Crystal record: Fr2MoAgI6 (Fm-3m)

This crystal was derived from Fr2MoAgBr6 (Fm-3m; itself a constructed crystal) by replacing Br by I.

We optimised the atoms and lattice with plane-wave HSE06 in our DFT code, keeping the symmetry. We then ran PBEsol+SOC (VASP) on the result. For comparison we relaxed it with r2SCAN (our DFT code) and PBEsol (our DFT code).

Computing times, on virtual CPUs of a shared AMD EPYC server
Method | k-points | One run
HSE06 (our DFT code) | 4×4×4 | 52 s on 12 CPUs
HSE06 (VASP) | 2×2×2 | not given
PBEsol (our DFT code) | 4×4×4 | 60 s on 1 CPU
r2SCAN (our DFT code) | 4×4×4 | 43 s on 2 CPUs
PBEsol+SOC (VASP) | 4×4×4 | not given
r2SCAN (our DFT code, second run) | 4×4×4 | 60 s on 2 CPUs
r2SCANh (our DFT code) | 2×2×2 | 1.8 min on 2 CPUs
One run is the wall time to compute the 10-atom cell from scratch, at fixed geometry with those k-points, plus any analysis of its bands, orbitals and charges, which differs between methods. Semilocal runs correct the energies, forces and stresses of HSE06 (VASP) and r2SCANh (our DFT code) for a coarse k-mesh, and a single run's time leaves them out.

The formation energy's elemental references include the I2 molecule. Bulk Fr2MoAgI6 was computed with parallel spins. At its relaxed geometry under PBEsol, one antiparallel start ends within 15 meV per magnetic atom, so the true order is left open.

{"space_group": "Fm-3m (No. 225)", "abc_angstrom": [11.801, 11.801, 11.801], "angles": [90, 90, 90], "sites": [["I", "24e", 0, 0, 0.2606], ["Mo", "4b", 0, 0, 0.5], ["Ag", "4a", 0, 0, 0], ["Fr", "8c", 0.25, 0.25, 0.25]]}

Ag has 6 I at 3.08 Å; Mo has 6 I at 2.83 Å.

Property | HSE06 | r2SCAN | PBEsol+SOC | PBEsol
Band gap (eV) | 1.59 | 0.85 | 0.00 | 0.14
Formation energy (eV/atom) | −0.957 | −1.049 | n/a | −0.856
Spin moment per atom (μB) | 0.30 | 0.30 | 0.30 | 0.30
Volume per atom (Å³) | 41.09 | 40.73 | n/a | 38.04
Bulk modulus (GPa) | n/a | n/a | n/a | 26
Harmonic-mean electron mass (m_e) | n/a | 0.303 | n/a | n/a

In HSE06 the conduction edge is mainly Mo d and Ag s.

At 0 K, HSE06 finds no imaginary vibration at the zone centre, though PBEsol finds a vibration that is very soft or unstable.